Relaxed structures: I4/mcm BaTe2(112) on F-43m VFeSb(110)

1 cell of BaTe2(112) on 3 of VFeSb(110), with [11-1] along [1-1-2]; the film is strained by +3.7% and −2.5% in the plane and −0.5% along its normal. The learned potential PET-MAD placed the film on the substrate, for up to three pairs of terminations. DFT then relaxed up to 6 Å on each side of the interface, with the rest of the substrate held and the rest of the film rigid, and the same atoms of each slab alone.

The interface (14 Ba, 33 Fe, 33 Sb, 28 Te and 33 V atoms), relaxed in r2SCAN+rVV10:
141
Lattice="4.0576 5.7383 0 -8.1151 5.7383 0 0 0 57.6" pbc="T T F"
Sb -0.001 2.68 6.551
Sb -4.058 8.418 6.551
Sb -0.001 8.418 6.551
Fe -2.029 4.205 6.978
Fe 2.029 4.205 6.978
V -4.059 5.588 6.976
V -0.002 5.588 6.976
Fe -2.029 9.943 6.978
V -4.059 11.326 6.976
V -2.029 2.849 8.676
V -6.086 8.587 8.676
V -2.029 8.587 8.676
Fe -0.002 1.352 8.756
Fe -4.059 7.09 8.756
Fe -0.002 7.09 8.756
Sb -6.088 5.712 8.888
Sb -2.03 5.712 8.888
Sb 2.027 5.712 8.888
Sb -0.002 2.826 10.776
Sb -4.059 8.564 10.776
Sb -0.002 8.564 10.776
Fe -2.031 4.268 10.89
Fe 2.027 4.268 10.89
V -4.057 5.696 10.873
V 0.001 5.696 10.873
Fe -2.031 10.006 10.89
V -4.057 11.435 10.873
Fe 0 1.435 12.853
V -2.029 2.869 12.853
V 2.029 2.869 12.853
Sb -6.086 5.738 12.853
Sb -2.029 5.738 12.853
Sb 2.029 5.738 12.853
Fe -4.058 7.173 12.853
Fe 0 7.173 12.853
V -2.029 8.607 12.853
V 0 0 14.881
Sb -4.058 2.869 14.881
Sb 0 2.869 14.881
Fe -6.086 4.304 14.881
Fe -2.029 4.304 14.881
Fe 2.029 4.304 14.881
V -4.058 5.738 14.881
V 0 5.738 14.881
Sb -4.058 8.607 14.881
Fe 0 1.435 16.91
V -2.029 2.869 16.91
V 2.029 2.869 16.91
Sb -6.086 5.738 16.91
Sb -2.029 5.738 16.91
Sb 2.029 5.738 16.91
Fe -4.058 7.173 16.91
Fe 0 7.173 16.91
V -2.029 8.607 16.91
V 0 0 18.939
Sb -4.058 2.869 18.939
Sb 0 2.869 18.939
Fe -6.086 4.304 18.939
Fe -2.029 4.304 18.939
Fe 2.029 4.304 18.939
V -4.058 5.738 18.939
V 0 5.738 18.939
Sb -4.058 8.607 18.939
Fe 0 1.435 20.968
V -2.029 2.869 20.968
V 2.029 2.869 20.968
Sb -6.086 5.738 20.968
Sb -2.029 5.738 20.968
Sb 2.029 5.738 20.968
Fe -4.058 7.173 20.968
Fe 0 7.173 20.968
V -2.029 8.607 20.968
Sb 0.007 2.859 23.011
Fe -6.083 4.308 22.98
Fe -2.03 4.298 22.98
Fe 2.038 4.296 22.979
V -4.06 5.729 22.98
V -0.003 5.732 22.975
Sb -4.049 8.591 23.018
Sb -0.008 8.597 23.011
V -4.059 11.467 22.979
Fe -0.009 1.41 25.044
V -2.037 2.877 25.042
Sb -6.086 5.761 24.979
Sb -2.018 5.754 24.977
Sb 2.012 5.751 24.971
Fe -4.049 7.171 25.098
Fe 0.001 7.159 25.05
V -6.056 8.626 25.07
V -2.045 8.625 25.081
Fe -2.039 10.047 26.942
Sb 0.008 2.888 27.016
Fe -2.021 4.326 26.966
Fe 2.053 4.34 26.964
V -4.02 5.741 27
V 4.008 5.735 27.011
Sb -4.043 2.868 27.056
V -0.021 5.779 27.073
Sb -4.055 8.609 27.183
Te -6.063 6.03 28.778
Te -2.062 5.747 29.035
Te 1.965 5.834 28.978
Ba -1.071 8.958 30.253
Ba 0.208 2.605 30.417
Te -4.313 8.528 31.131
Te 1.35 7.642 32.475
Te -5.103 4.729 33.475
Ba -2.314 6.986 33.495
Ba 2.285 4.409 33.594
Te -7.171 6.613 33.562
Te -1.513 3.604 34.389
Te -4.537 7.976 35.944
Ba -3.914 4.54 36.833
Te 1.29 5.201 36.83
Ba 0.155 1.675 36.851
Te -0.999 6.761 36.851
Te -3.278 9.716 37.734
Te -2.244 2.611 39.289
Ba 2.437 4.914 40.178
Te -4.532 5.574 40.175
Te -6.822 7.135 40.196
Ba -1.61 7.786 40.196
Te -0.985 4.351 41.079
Te -4.009 8.723 42.633
Ba 0.683 2.422 43.541
Ba -3.386 5.287 43.523
Te 1.819 5.948 43.52
Te -0.471 7.508 43.541
Te -2.75 10.463 44.424
Te -1.716 3.358 45.979
Te -4.032 6.277 46.848
Ba 2.95 5.658 46.884
Te -6.287 7.898 46.867
Ba -1.1 8.503 46.893
Te -0.481 5.082 47.805
Te -3.501 9.432 49.378
Ba 1.134 3.002 50.113
Ba -2.993 5.921 50.101
Te 2.273 6.567 50.267
Te -0.009 8.188 50.277
Te -6.304 5.467 51.112

The strained slab of I4/mcm BaTe2(112) alone (14 Ba and 28 Te atoms), relaxed in r2SCAN+rVV10:
42
Lattice="4.0576 5.7383 0 -8.1151 5.7383 0 0 0 35.84" pbc="T T F"
Te -5.054 7.133 7.058
Te 0.837 4.346 7.822
Te -1.376 6.079 7.904
Ba -0.27 0.934 7.992
Ba -4.278 3.877 7.985
Te -3.713 8.925 8.723
Te 1.304 7.533 10.316
Ba 1.954 4.092 11.177
Te -5.037 4.716 11.242
Ba -2.109 6.961 11.219
Te -7.307 6.354 11.263
Te -1.486 3.513 12.126
Te -4.509 7.885 13.681
Ba 0.182 1.584 14.588
Ba -3.886 4.449 14.57
Te 1.318 5.11 14.567
Te -0.972 6.67 14.588
Te -3.251 9.625 15.471
Te -2.216 2.52 17.026
Ba 2.464 4.823 17.915
Te -4.505 5.483 17.912
Te -6.794 7.044 17.933
Ba -1.582 7.696 17.933
Te -0.958 4.26 18.816
Te -3.981 8.632 20.37
Ba 0.711 2.331 21.278
Ba -3.358 5.196 21.26
Te 1.846 5.857 21.257
Te -0.444 7.417 21.278
Te -2.722 10.372 22.161
Te -1.688 3.267 23.715
Ba 2.978 5.567 24.621
Te -4.004 6.186 24.585
Te -6.259 7.807 24.604
Ba -1.072 8.412 24.63
Te -0.454 4.991 25.542
Te -3.474 9.341 27.115
Ba 1.161 2.912 27.85
Ba -2.965 5.831 27.838
Te 2.3 6.476 28.003
Te 0.018 8.097 28.014
Te -6.277 5.376 28.849
